Relaxed structures from a DFT study of these cases:
- the reaction Ga(CH3COO)2* + CH3COOH(g) → Ga(CH3COO)3* + H* (on O) at a top Ga atom (originally bonded to 3 O) on bare β-Ga2O3(010)
- the reaction Ga(CH3COO)3* + 3 H* (on O) → Ga vacancy holding 3 H + Ga(CH3COO)3(g) at a top Ga atom (originally bonded to 3 O) on bare β-Ga2O3(010)
- the reaction Ga* + 3 CH3COOH(g) → Ga vacancy holding 3 H + Ga(CH3COO)3(g) at a top Ga atom (originally bonded to 3 O) on bare β-Ga2O3(010)
- the etch reaction 1/2 Ga2O3(s) + 3 CH3COOH(g) → Ga(CH3COO)3(g) + 1.5 H2O(g) of bulk Ga2O3 (C2/m)
- a top Ga atom (originally bonded to 3 O) carrying 2 CH3COO (the surface has 2 H on its O atoms) on bare β-Ga2O3(010)
- a top Ga atom (originally bonded to 3 O) carrying 3 CH3COO (the surface has 3 H on its O atoms) on bare β-Ga2O3(010)

They can include metastable forms and reference structures, such as a clean host or a free molecule. Learned potentials proposed many of the starting structures, and made any amorphous part.

A slab (C6Ga48H12O78), relaxed in r2SCAN+rVV10 with the first 40 atoms held:
144
Lattice="11.595 0 0 -2.9132 11.8541 0 0 0 27.5" pbc="T T F"
O 1.456 0.069 6.014
O 7.253 0.069 6.014
O 1.499 3.641 6.036
O 7.296 3.641 6.036
O 4.134 3.983 6
O 9.931 3.983 6
O -1.263 7.878 6
O 4.535 7.878 6
O 1.372 8.219 6.035
O 7.17 8.219 6.035
O 1.416 11.791 6.014
O 7.213 11.791 6.014
Ga 1.415 1.8 6.404
Ga 7.213 1.8 6.404
Ga -0.049 4.481 6.366
Ga 5.748 4.481 6.366
Ga 2.92 7.38 6.366
Ga 8.718 7.38 6.366
Ga 1.456 10.06 6.404
Ga 7.253 10.06 6.404
Ga 4.34 0.983 7.488
Ga 10.137 0.983 7.488
Ga 3.006 4.064 7.471
Ga 8.803 4.064 7.471
Ga -0.135 7.796 7.471
Ga 5.663 7.796 7.471
Ga -1.469 10.877 7.488
Ga 4.329 10.877 7.488
O 0.099 5.854 7.574
O 5.896 5.854 7.574
O 2.772 6.006 7.574
O 8.57 6.006 7.574
O 0.068 2.008 7.723
O 5.866 2.008 7.723
O 2.818 2.07 7.684
O 8.616 2.07 7.684
O 0.053 9.79 7.684
O 5.85 9.79 7.684
O 2.803 9.852 7.722
O 8.6 9.852 7.722
O 4.182 4.083 9.039
O 9.992 4.069 9.042
O -1.341 7.802 9.021
O 4.295 0.02 9.114
O 10.1 0.018 9.107
O 1.563 3.884 9.109
O 7.366 3.875 9.096
O 4.481 7.789 9.088
O 1.306 7.996 9.134
O 7.082 7.988 9.132
O -1.427 11.82 9.119
O 4.374 11.812 9.139
Ga 1.339 1.881 9.242
Ga 7.145 1.877 9.242
Ga 0.01 4.912 9.189
Ga 5.811 4.907 9.168
Ga 2.86 6.946 9.2
Ga 8.63 6.957 9.175
Ga 1.566 9.975 9.23
Ga 7.317 9.964 9.22
Ga 2.975 4.03 10.511
Ga 8.805 4.026 10.521
Ga -0.179 7.82 10.485
Ga 10.136 1.047 10.631
Ga 4.325 1.058 10.637
O 2.758 2.061 10.64
O 8.579 2.057 10.644
Ga 5.649 7.82 10.605
O 0.149 1.907 10.719
O 5.96 1.874 10.72
O 0.088 5.95 10.684
O 5.843 5.915 10.681
O 8.635 5.942 10.669
O 2.83 5.951 10.724
O 0.097 9.78 10.67
O 5.891 9.794 10.668
O 8.521 9.937 10.716
Ga -1.475 10.836 10.665
Ga 4.345 10.868 10.73
O 2.732 9.981 10.765
O 4.226 3.924 11.966
O 7.371 3.885 12.023
O 10.081 4.02 12.023
O -1.366 7.872 12.02
O 1.515 3.887 12.123
O 4.242 0.057 12.215
O 10.071 0.076 12.215
Ga 5.798 4.808 12.17
O 4.465 7.871 12.203
O 7.153 7.933 12.18
O 1.486 8.046 12.248
Ga 1.426 10.011 12.184
Ga 7.304 10.003 12.197
O -1.398 11.806 12.234
Ga 1.271 1.881 12.327
Ga 7.102 1.899 12.337
Ga 0.014 4.989 12.304
Ga 2.928 6.867 12.346
Ga 8.691 6.877 12.279
O 4.377 11.808 12.346
Ga 2.957 4.009 13.35
Ga 8.759 4.125 13.343
Ga -0.053 7.785 13.344
Ga 5.816 7.812 13.536
O 5.968 9.74 13.543
Ga 10.131 1.264 13.647
O 5.855 2.231 13.645
Ga 4.393 1.247 13.653
O 2.834 2.219 13.727
O 8.624 2.324 13.684
O 5.697 5.856 13.692
O 0.057 9.627 13.662
O 8.635 9.81 13.669
O 0.133 1.991 13.774
O 3.098 5.752 13.817
O 8.615 5.851 13.772
O 0.092 6.058 13.772
Ga -1.368 10.822 13.802
Ga 4.547 10.776 13.912
H 4.737 5.775 13.974
O 2.676 10.231 14.001
H 8.116 9.941 14.474
C 1.951 10.643 15.023
O 1.516 11.807 15.095
H 1.173 0.731 15.18
O 7.461 0.195 15.312
O 9.687 0.345 15.293
O 5.923 7.763 15.436
O -1.425 11.684 15.359
C 8.554 0.566 15.828
O 4.547 9.501 15.787
H 1.858 8.683 15.872
C 5.315 8.608 16.186
C 1.668 9.717 16.15
H 0.642 9.879 16.478
H 8.284 2.357 16.859
H 2.341 9.981 16.968
C 8.486 1.313 17.115
H 9.435 1.26 17.641
H 7.661 0.956 17.727
C 5.595 8.461 17.656
H 5.59 7.409 17.938
H 6.6 8.843 17.851
H 4.878 9.026 18.245
